Relaxed crystal structures

Rb2LiVS4 (Fddd), relaxed in r2SCAN:
{"group": "Fddd", "origin": 2, "cell": {"a": 5.83, "b": 13.25, "c": 23.357}, "sites": [["Rb", "16g", 0.125, 0.125, 0.4466], ["Li", "8a", 0.125, 0.125, 0.125], ["V", "8b", 0.125, 0.125, 0.625], ["S", "32h", 0.0907, 0.2814, 0.9275]]}

Rb2LiVS4 (Fddd), relaxed in r2SCANh:
{"group": "Fddd", "origin": 2, "cell": {"a": 5.828, "b": 13.251, "c": 23.322}, "sites": [["Rb", "16g", 0.125, 0.125, 0.4465], ["Li", "8a", 0.125, 0.125, 0.125], ["V", "8b", 0.125, 0.125, 0.625], ["S", "32h", 0.0898, 0.2817, 0.9274]]}

Rb2P2S6 (Immm), relaxed in r2SCAN:
{"group": "Immm", "cell": {"a": 7.031, "b": 8.634, "c": 9.339}, "sites": [["Rb", "4g", 0, 0.26, 0], ["P", "4i", 0, 0, 0.3414], ["S", "4h", 0, 0.1808, 0.5], ["S", "8m", 0.2409, 0, 0.2331]]}

Rb2LiPS4 (Fddd), relaxed in r2SCAN:
{"group": "Fddd", "origin": 2, "cell": {"a": 5.91, "b": 13.163, "c": 22.965}, "sites": [["Rb", "16g", 0.125, 0.125, 0.4447], ["Li", "8a", 0.125, 0.125, 0.125], ["P", "8b", 0.125, 0.125, 0.625], ["S", "32h", 0.0782, 0.2857, 0.9264]]}
